Relaxed surfaces of MgSiGa2P4 (I-42m)

Miller indices refer to the conventional cell with roughly a = 5.6 Å, c = 10.6 Å. A slab's termination, or an adsorbate's site, needn't be the most stable one. Unless it was free, the lattice is the bulk crystal's, which may come from another functional.

A (102) slab (10 Ga, 5 Mg, 20 P and 5 Si atoms), relaxed in r2SCAN:
40
Lattice="5.56 0 0 0 15.4026 0 0 0 22.1645" pbc="T T F"
P 3.939 2.113 6.947
P 4.422 5.888 6.921
P 4.014 13.292 7.125
P 4.188 9.46 7.218
Mg 5.268 0.052 7.39
Ga 5.268 3.814 7.656
Ga 5.282 11.468 7.738
Si 5.307 7.648 7.786
Mg 2.923 5.697 9.02
Si 2.881 13.407 9.031
Ga 2.955 1.837 9.063
P 1.589 11.533 9.096
P 1.589 15.264 9.062
P 1.429 3.687 9.24
P 1.389 7.68 9.237
Ga 2.838 9.539 9.211
P 4.116 13.417 10.946
Ga 0.086 15.271 10.917
P 4.35 1.853 11.032
Si 0.128 3.687 11.082
P 4.35 5.522 11.133
Mg 0.048 11.389 11.082
Ga 0.086 7.506 11.248
P 4.116 9.36 11.219
P 1.429 3.688 12.925
P 1.389 15.097 12.927
Ga 2.838 13.239 12.954
Mg 2.923 1.677 13.144
Ga 2.955 5.538 13.101
P 1.589 7.514 13.103
Si 2.881 9.371 13.134
P 1.589 11.245 13.068
Ga 5.282 11.309 14.426
Si 5.307 15.129 14.379
Ga 5.268 3.561 14.509
Mg 5.268 7.322 14.774
P 4.188 13.317 14.946
P 4.014 9.486 15.039
P 4.422 1.487 15.244
P 3.939 5.262 15.218

A (102) slab with H added as an adsorbate (20 Ga, 1 H, 10 Mg, 40 P and 10 Si atoms), relaxed in r2SCAN with the first 48 atoms held:
81
Lattice="11.1199 0 0 0 15.4026 0 0 0 22.1645" pbc="T T F"
P 3.939 2.113 5.697
P 9.499 2.113 5.697
P 4.422 5.888 5.671
P 9.982 5.888 5.671
P 4.014 13.292 5.875
P 9.574 13.292 5.875
P 4.188 9.46 5.968
P 9.748 9.46 5.968
Mg 5.268 0.052 6.14
Mg 10.828 0.052 6.14
Ga 5.268 3.814 6.406
Ga 10.828 3.814 6.406
Si 5.307 7.648 6.536
Si 10.867 7.648 6.536
Ga 5.282 11.468 6.488
Ga 10.842 11.468 6.488
Ga 2.955 1.837 7.813
Ga 8.515 1.837 7.813
Mg 2.923 5.697 7.77
Mg 8.483 5.697 7.77
P 1.589 11.533 7.846
P 7.148 11.533 7.846
Si 2.881 13.407 7.781
Si 8.441 13.407 7.781
P 1.589 15.264 7.812
P 7.149 15.264 7.812
P 1.429 3.687 7.99
P 6.989 3.687 7.99
P 1.389 7.68 7.987
P 6.949 7.68 7.987
Ga 2.838 9.539 7.961
Ga 8.398 9.539 7.961
P 4.116 13.417 9.696
P 9.676 13.417 9.696
Ga 0.086 15.271 9.667
Ga 5.646 15.271 9.667
P 4.35 1.853 9.782
P 9.91 1.853 9.782
Si 0.128 3.687 9.832
Si 5.688 3.687 9.832
Mg 0.048 11.389 9.832
Mg 5.608 11.389 9.832
P 4.35 5.522 9.883
P 9.91 5.522 9.883
Ga 0.086 7.506 9.998
Ga 5.646 7.506 9.998
P 4.116 9.36 9.969
P 9.676 9.36 9.969
P 7.025 3.669 11.648
P 1.413 3.653 11.699
Ga 2.855 5.537 11.732
Ga 2.852 13.238 11.713
Ga 8.413 13.251 11.717
P 1.378 15.091 11.675
P 6.929 15.099 11.675
P 7.169 7.52 11.835
P 1.578 11.246 11.813
P 7.139 11.257 11.812
Mg 2.942 1.644 11.895
Mg 8.515 1.637 11.895
Ga 8.533 5.538 11.866
P 1.575 7.53 11.872
Si 2.882 9.385 11.882
Si 8.445 9.393 11.879
Si 5.265 15.117 13.1
Si 10.833 15.135 13.104
Ga 5.364 3.35 13.21
Ga 5.283 11.344 13.186
Ga 10.833 11.322 13.179
Ga 10.779 3.542 13.266
Mg 10.78 7.352 13.507
Mg 5.4 7.574 13.571
P 4.242 5.326 13.69
P 4.176 13.315 13.723
P 9.748 13.316 13.715
P 9.55 9.506 13.802
P 3.965 9.554 13.83
P 4.397 1.476 14.049
P 9.968 1.495 14.019
P 9.498 5.279 13.988
H 3.322 5.061 14.73

A (102) slab with H added as an adsorbate (20 Ga, 1 H, 10 Mg, 40 P and 10 Si atoms, net moment 1 μB), relaxed in r2SCAN with the first 48 atoms held:
81
Lattice="11.1199 0 0 0 15.4026 0 0 0 22.1645" pbc="T T F"
P 3.939 2.113 5.697
P 9.499 2.113 5.697
P 4.422 5.888 5.671
P 9.982 5.888 5.671
P 4.014 13.292 5.875
P 9.574 13.292 5.875
P 4.188 9.46 5.968
P 9.748 9.46 5.968
Mg 5.268 0.052 6.14
Mg 10.828 0.052 6.14
Ga 5.268 3.814 6.406
Ga 10.828 3.814 6.406
Si 5.307 7.648 6.536
Si 10.867 7.648 6.536
Ga 5.282 11.468 6.488
Ga 10.842 11.468 6.488
Ga 2.955 1.837 7.813
Ga 8.515 1.837 7.813
Mg 2.923 5.697 7.77
Mg 8.483 5.697 7.77
P 1.589 11.533 7.846
P 7.148 11.533 7.846
Si 2.881 13.407 7.781
Si 8.441 13.407 7.781
P 1.589 15.264 7.812
P 7.149 15.264 7.812
P 1.429 3.687 7.99
P 6.989 3.687 7.99
P 1.389 7.68 7.987
P 6.949 7.68 7.987
Ga 2.838 9.539 7.961
Ga 8.398 9.539 7.961
P 4.116 13.417 9.696
P 9.676 13.417 9.696
Ga 0.086 15.271 9.667
Ga 5.646 15.271 9.667
P 4.35 1.853 9.782
P 9.91 1.853 9.782
Si 0.128 3.687 9.832
Si 5.688 3.687 9.832
Mg 0.048 11.389 9.832
Mg 5.608 11.389 9.832
P 4.35 5.522 9.883
P 9.91 5.522 9.883
Ga 0.086 7.506 9.998
Ga 5.646 7.506 9.998
P 4.116 9.36 9.969
P 9.676 9.36 9.969
P 6.983 3.643 11.685
P 1.46 3.676 11.658
Ga 2.804 13.297 11.694
Ga 8.443 13.25 11.739
P 1.321 15.105 11.669
P 6.96 15.097 11.671
Ga 8.415 5.531 11.753
P 1.62 7.526 11.828
P 1.569 11.268 11.837
P 7.154 11.256 11.805
Mg 2.916 1.61 11.873
Mg 8.537 1.646 11.928
Ga 2.97 5.535 11.863
P 7.133 7.525 11.863
Si 2.881 9.41 11.878
Si 8.438 9.383 11.882
Si 5.32 15.126 13.12
Ga 5.29 11.33 13.164
Ga 10.817 11.362 13.221
Ga 10.922 3.298 13.268
Ga 5.238 3.537 13.257
Mg 5.232 7.348 13.513
Si 0.053 15.047 13.521
P 9.844 5.315 13.624
Mg 10.965 7.558 13.565
P 4.189 13.326 13.684
P 9.726 13.328 13.717
P 4.009 9.511 13.787
P 9.525 9.53 13.819
P 4.405 1.476 13.988
P 3.947 5.267 13.977
P 9.938 1.453 14.055
H 1.054 14.831 14.601

A (102) slab with H added as an adsorbate (20 Ga, 1 H, 10 Mg, 40 P and 10 Si atoms, net moment 1 μB), relaxed in r2SCAN with the first 48 atoms held:
81
Lattice="11.1199 0 0 0 15.4026 0 0 0 22.1645" pbc="T T F"
P 3.939 2.113 5.697
P 9.499 2.113 5.697
P 4.422 5.888 5.671
P 9.982 5.888 5.671
P 4.014 13.292 5.875
P 9.574 13.292 5.875
P 4.188 9.46 5.968
P 9.748 9.46 5.968
Mg 5.268 0.052 6.14
Mg 10.828 0.052 6.14
Ga 5.268 3.814 6.406
Ga 10.828 3.814 6.406
Si 5.307 7.648 6.536
Si 10.867 7.648 6.536
Ga 5.282 11.468 6.488
Ga 10.842 11.468 6.488
Ga 2.955 1.837 7.813
Ga 8.515 1.837 7.813
Mg 2.923 5.697 7.77
Mg 8.483 5.697 7.77
P 1.589 11.533 7.846
P 7.148 11.533 7.846
Si 2.881 13.407 7.781
Si 8.441 13.407 7.781
P 1.589 15.264 7.812
P 7.149 15.264 7.812
P 1.429 3.687 7.99
P 6.989 3.687 7.99
P 1.389 7.68 7.987
P 6.949 7.68 7.987
Ga 2.838 9.539 7.961
Ga 8.398 9.539 7.961
P 4.116 13.417 9.696
P 9.676 13.417 9.696
Ga 0.086 15.271 9.667
Ga 5.646 15.271 9.667
P 4.35 1.853 9.782
P 9.91 1.853 9.782
Si 0.128 3.687 9.832
Si 5.688 3.687 9.832
Mg 0.048 11.389 9.832
Mg 5.608 11.389 9.832
P 4.35 5.522 9.883
P 9.91 5.522 9.883
Ga 0.086 7.506 9.998
Ga 5.646 7.506 9.998
P 4.116 9.36 9.969
P 9.676 9.36 9.969
P 1.413 3.705 11.682
P 7.012 3.694 11.662
Ga 2.883 13.229 11.731
Ga 8.388 13.271 11.697
P 1.39 15.069 11.683
P 6.917 15.096 11.663
Mg 2.863 1.68 11.811
Ga 2.947 5.546 11.846
Ga 8.523 5.555 11.845
P 1.59 11.247 11.81
P 7.136 11.26 11.832
Mg 8.479 1.641 11.894
P 1.584 7.515 11.855
P 7.149 7.521 11.851
Si 2.876 9.374 11.882
Si 8.434 9.388 11.882
Si 10.868 15.122 13.132
Ga 5.273 11.307 13.221
Ga 10.845 11.311 13.169
Ga 10.806 3.565 13.259
Ga 5.347 3.733 13.277
Mg 10.818 7.331 13.522
Mg 5.274 7.356 13.525
Si 5.663 14.94 13.481
P 4.605 1.53 13.701
P 4.181 13.294 13.731
P 9.746 13.316 13.696
P 3.994 9.479 13.796
P 9.57 9.492 13.787
P 9.984 1.487 13.995
P 3.92 5.311 13.996
P 9.485 5.271 13.97
H 3.982 1.508 14.969

A (102) slab with H added as an adsorbate (20 Ga, 1 H, 10 Mg, 40 P and 10 Si atoms), relaxed in r2SCAN with the first 48 atoms held:
81
Lattice="11.1199 0 0 0 15.4026 0 0 0 22.1645" pbc="T T F"
P 3.939 2.113 5.697
P 9.499 2.113 5.697
P 4.422 5.888 5.671
P 9.982 5.888 5.671
P 4.014 13.292 5.875
P 9.574 13.292 5.875
P 4.188 9.46 5.968
P 9.748 9.46 5.968
Mg 5.268 0.052 6.14
Mg 10.828 0.052 6.14
Ga 5.268 3.814 6.406
Ga 10.828 3.814 6.406
Si 5.307 7.648 6.536
Si 10.867 7.648 6.536
Ga 5.282 11.468 6.488
Ga 10.842 11.468 6.488
Ga 2.955 1.837 7.813
Ga 8.515 1.837 7.813
Mg 2.923 5.697 7.77
Mg 8.483 5.697 7.77
P 1.589 11.533 7.846
P 7.148 11.533 7.846
Si 2.881 13.407 7.781
Si 8.441 13.407 7.781
P 1.589 15.264 7.812
P 7.149 15.264 7.812
P 1.429 3.687 7.99
P 6.989 3.687 7.99
P 1.389 7.68 7.987
P 6.949 7.68 7.987
Ga 2.838 9.539 7.961
Ga 8.398 9.539 7.961
P 4.116 13.417 9.696
P 9.676 13.417 9.696
Ga 0.086 15.271 9.667
Ga 5.646 15.271 9.667
P 4.35 1.853 9.782
P 9.91 1.853 9.782
Si 0.128 3.687 9.832
Si 5.688 3.687 9.832
Mg 0.048 11.389 9.832
Mg 5.608 11.389 9.832
P 4.35 5.522 9.883
P 9.91 5.522 9.883
Ga 0.086 7.506 9.998
Ga 5.646 7.506 9.998
P 4.116 9.36 9.969
P 9.676 9.36 9.969
P 1.438 3.677 11.708
P 6.99 3.669 11.675
Ga 2.854 13.24 11.712
Ga 8.411 13.239 11.714
P 1.372 15.086 11.675
P 6.933 15.083 11.67
Ga 2.901 5.574 11.772
P 7.175 7.498 11.824
P 7.139 11.238 11.811
P 1.561 11.263 11.809
Mg 2.932 1.633 11.887
Mg 8.497 1.644 11.901
Ga 8.533 5.514 11.868
P 1.569 7.538 11.868
Si 2.85 9.404 11.866
Si 8.445 9.382 11.883
Si 5.264 15.071 13.089
Si 10.831 15.134 13.107
Ga 5.276 3.343 13.203
Mg 5.166 7.48 13.244
Ga 5.28 11.287 13.178
Ga 10.818 11.32 13.176
Ga 10.797 3.55 13.269
Mg 10.794 7.338 13.532
P 4.183 13.264 13.716
P 9.74 13.316 13.716
P 3.933 9.506 13.812
P 9.554 9.494 13.802
P 4.382 1.417 14.026
P 9.972 1.501 14.01
P 3.858 5.056 13.985
P 9.495 5.272 13.988
H 5.005 5.857 14.357

A (102) slab (20 Ga, 10 Mg, 40 P and 10 Si atoms), relaxed in r2SCAN with the first 48 atoms held:
80
Lattice="11.1199 0 0 0 15.4026 0 0 0 22.1645" pbc="T T F"
P 3.939 2.113 5.697
P 9.499 2.113 5.697
P 4.422 5.888 5.671
P 9.982 5.888 5.671
P 4.014 13.292 5.875
P 9.574 13.292 5.875
P 4.188 9.46 5.968
P 9.748 9.46 5.968
Mg 5.268 0.052 6.14
Mg 10.828 0.052 6.14
Ga 5.268 3.814 6.406
Ga 10.828 3.814 6.406
Si 5.307 7.648 6.536
Si 10.867 7.648 6.536
Ga 5.282 11.468 6.488
Ga 10.842 11.468 6.488
Ga 2.955 1.837 7.813
Ga 8.515 1.837 7.813
Mg 2.923 5.697 7.77
Mg 8.483 5.697 7.77
P 1.589 11.533 7.846
P 7.148 11.533 7.846
Si 2.881 13.407 7.781
Si 8.441 13.407 7.781
P 1.589 15.264 7.812
P 7.149 15.264 7.812
P 1.429 3.687 7.99
P 6.989 3.687 7.99
P 1.389 7.68 7.987
P 6.949 7.68 7.987
Ga 2.838 9.539 7.961
Ga 8.398 9.539 7.961
P 4.116 13.417 9.696
P 9.676 13.417 9.696
Ga 0.086 15.271 9.667
Ga 5.646 15.271 9.667
P 4.35 1.853 9.782
P 9.91 1.853 9.782
Si 0.128 3.687 9.832
Si 5.688 3.687 9.832
Mg 0.048 11.389 9.832
Mg 5.608 11.389 9.832
P 4.35 5.522 9.883
P 9.91 5.522 9.883
Ga 0.086 7.506 9.998
Ga 5.646 7.506 9.998
P 4.116 9.36 9.969
P 9.676 9.36 9.969
P 1.428 3.688 11.675
P 6.989 3.688 11.674
Ga 2.838 13.241 11.705
Ga 8.398 13.24 11.705
P 1.388 15.099 11.677
P 6.948 15.098 11.677
P 1.589 11.245 11.817
P 7.149 11.246 11.816
Mg 2.922 1.679 11.893
Mg 8.483 1.677 11.892
Ga 2.953 5.539 11.853
Ga 8.513 5.538 11.851
P 1.588 7.514 11.852
P 7.149 7.514 11.852
Si 2.881 9.371 11.883
Si 8.44 9.372 11.882
Si 5.308 15.131 13.13
Si 10.868 15.133 13.131
Ga 5.282 11.31 13.176
Ga 10.842 11.312 13.176
Ga 5.267 3.563 13.257
Ga 10.826 3.564 13.259
Mg 5.27 7.321 13.524
Mg 10.827 7.324 13.523
P 4.189 13.319 13.697
P 9.749 13.32 13.697
P 4.017 9.486 13.788
P 9.574 9.488 13.788
P 4.42 1.489 13.993
P 9.979 1.49 13.994
P 3.938 5.263 13.969
P 9.497 5.264 13.968
